Relaxed structures from a DFT study of the aqueous cleavage of the Ge-O bond of Ge(OH)3-OGe(OH)3 (a cluster model of GeO2) by NH2OH (by its O); 3 further explicit waters

They can include metastable forms and fragments. Learned potentials proposed many of the starting structures.

The reactants' complex (2 Ge, 15 H, 1 N and 11 O atoms, singlet), relaxed in B3LYP-D4 in a continuum of water:
29
pbc="F F F"
O 2.295 -1.269 -0.084
Ge 1.465 0.063 -0.906
O 2.246 1.626 -0.619
O 1.489 -0.246 -2.632
O -0.263 0.133 -0.409
Ge -1.058 0.203 1.188
O -2.789 0.003 0.979
O -0.426 -1.005 2.304
O -0.757 1.802 1.933
O -1.936 -0.199 -2.562
N -1.037 -0.72 -3.541
O -3.484 -1.781 -0.923
O 1.984 2.091 2.076
O 2.254 -0.57 2.561
H 2.38 -1.096 0.887
H 2.232 1.869 0.341
H 0.572 -0.454 -3.009
H -3.038 -0.697 0.312
H 0.548 -0.902 2.465
H -1.302 -1.701 -3.684
H -1.366 0.01 -1.782
H -1.263 -0.228 -4.41
H -1.151 2.529 1.423
H -3.074 -2.649 -0.785
H -2.964 -1.362 -1.647
H 2.328 2.855 2.562
H 1 2.141 2.129
H 2.813 -0.863 3.297
H 2.301 0.417 2.535

The products' complex (2 Ge, 15 H, 1 N and 11 O atoms, singlet), relaxed in B3LYP-D4 in a continuum of water:
29
pbc="F F F"
O -0.375 3.621 1.992
Ge 0.221 2.263 1.02
O 1.9 2.538 0.469
O 0.086 0.888 2.129
O -0.703 2.043 -0.467
Ge -0.617 -1.837 -0.234
O -1.671 -0.5 -0.901
O -0.947 -3.61 -0.133
O 0.797 -1.241 0.717
O -1.755 -1.74 1.398
N -2.34 -0.522 1.727
O 0.197 -2.033 -1.896
O 1.405 0.068 -3.05
O 2.771 0.08 -0.649
H -0.343 4.467 1.516
H 2.482 2.855 1.18
H 0.445 0.062 1.686
H -1.615 -0.486 -1.869
H -1.472 -3.819 0.656
H 1.522 -0.872 0.146
H 2.397 0.136 -1.559
H -2.811 -0.11 0.905
H -3.037 -0.676 2.468
H -1.615 0.154 2.064
H 0.735 -2.838 -1.941
H 0.934 -0.736 -2.699
H 1.873 -0.234 -3.842
H -1.052 1.12 -0.574
H 2.587 0.96 -0.258

An intermediate (2 Ge, 15 H, 1 N and 11 O atoms, singlet), relaxed in B3LYP-D4 in a continuum of water:
29
pbc="F F F"
O 0.91 2.114 -2.438
Ge 0.895 0.608 -1.522
O 0.702 -0.759 -2.668
O 2.418 0.486 -0.627
O -0.531 0.432 -0.509
Ge -0.861 0.738 1.233
O -2.517 0.16 1.677
O 0.432 1.208 2.394
O -1.35 2.508 0.938
O -0.302 -1.139 1.7
N -1.084 -2.148 1.134
O 0.385 -2.995 -1.096
O 2.213 -1.824 0.785
O -0.263 4.03 -0.979
H 0.477 2.857 -1.928
H 1.428 -0.82 -3.311
H 2.436 -0.356 -0.095
H -3.175 0.836 1.45
H 0.852 0.429 2.793
H -1.446 2.996 1.77
H 1.856 -2.419 0.097
H -1.121 -2.947 1.783
H -0.666 -2.478 0.225
H 0.182 -3.812 -1.575
H -2.05 -1.807 0.993
H 0.471 -2.288 -1.778
H 1.396 -1.541 1.258
H -1.003 4.446 -1.446
H -0.683 3.484 -0.258

An intermediate (2 Ge, 15 H, 1 N and 11 O atoms, singlet), relaxed in B3LYP-D4 in a continuum of water:
29
pbc="F F F"
O 0.061 -0.493 3.531
Ge -0.706 -1.011 2.029
O -2.195 -0.14 1.674
O -0.976 -2.745 2.261
O 0.479 -0.776 0.685
Ge 1.53 0.944 0.205
O 3.013 -0.058 0.182
O 0.936 1.491 1.818
O 0.468 1.023 -1.245
O 2.457 2.523 -0.193
N 1.995 3.175 -1.382
O -2.152 0.578 -0.916
O -2.332 -1.997 -1.828
O 0.239 -2.491 -1.192
H 0.53 0.343 3.324
H -2.227 0.164 0.725
H -1.648 -3.101 1.657
H 2.83 -0.956 0.499
H 1.159 2.424 1.963
H 0.763 1.867 -1.683
H 0.401 -1.472 -0.071
H 1.724 4.121 -1.098
H 2.82 3.281 -1.981
H -2.687 1.324 -1.226
H -1.2 0.824 -1.075
H -2.358 -1.041 -1.578
H -2.527 -2.019 -2.776
H 0.312 -3.389 -0.834
H -0.71 -2.393 -1.477

A reactant or product on its own (1 Ge, 5 H, 1 N and 4 O atoms, singlet), relaxed in B3LYP-D4 in a continuum of water:
11
pbc="F F F"
N -1.45 1.205 0.634
O -0.364 0.428 1.201
Ge 0.464 -0.478 -0.103
O 1.152 0.761 -1.173
O -0.591 -1.629 -0.941
O 1.652 -1.542 0.662
H -1.231 2.173 0.891
H -2.265 0.942 1.197
H 1.53 0.382 -1.985
H -1.27 -1.187 -1.476
H 2.374 -1.054 1.092
